Relaxed surfaces of Cu2Sb (P4/nmm)

Miller indices refer to the conventional cell with roughly a = 4.0 Å, c = 6.0 Å. A slab's termination, or an adsorbate's site, needn't be the most stable one. Unless it was free, the lattice is the bulk crystal's, which may come from another functional.

A (001) slab (12 Cu and 6 Sb atoms), relaxed in PBEsol:
18
Lattice="3.9556 0 0 0 3.9556 0 0 0 30.0322" pbc="T T F"
Sb 2.967 2.967 7.046
Cu 0.989 0.989 7.445
Cu 2.967 0.989 8.957
Cu 0.989 2.967 8.957
Cu 2.967 2.967 10.519
Sb 0.989 0.989 10.802
Sb 2.967 2.967 13.179
Cu 0.989 0.989 13.41
Cu 2.967 0.989 15.016
Cu 0.989 2.967 15.016
Cu 2.967 2.967 16.622
Sb 0.989 0.989 16.853
Sb 2.967 2.967 19.23
Cu 0.989 0.989 19.513
Cu 2.967 0.989 21.075
Cu 0.989 2.967 21.075
Cu 2.967 2.967 22.587
Sb 0.989 0.989 22.987
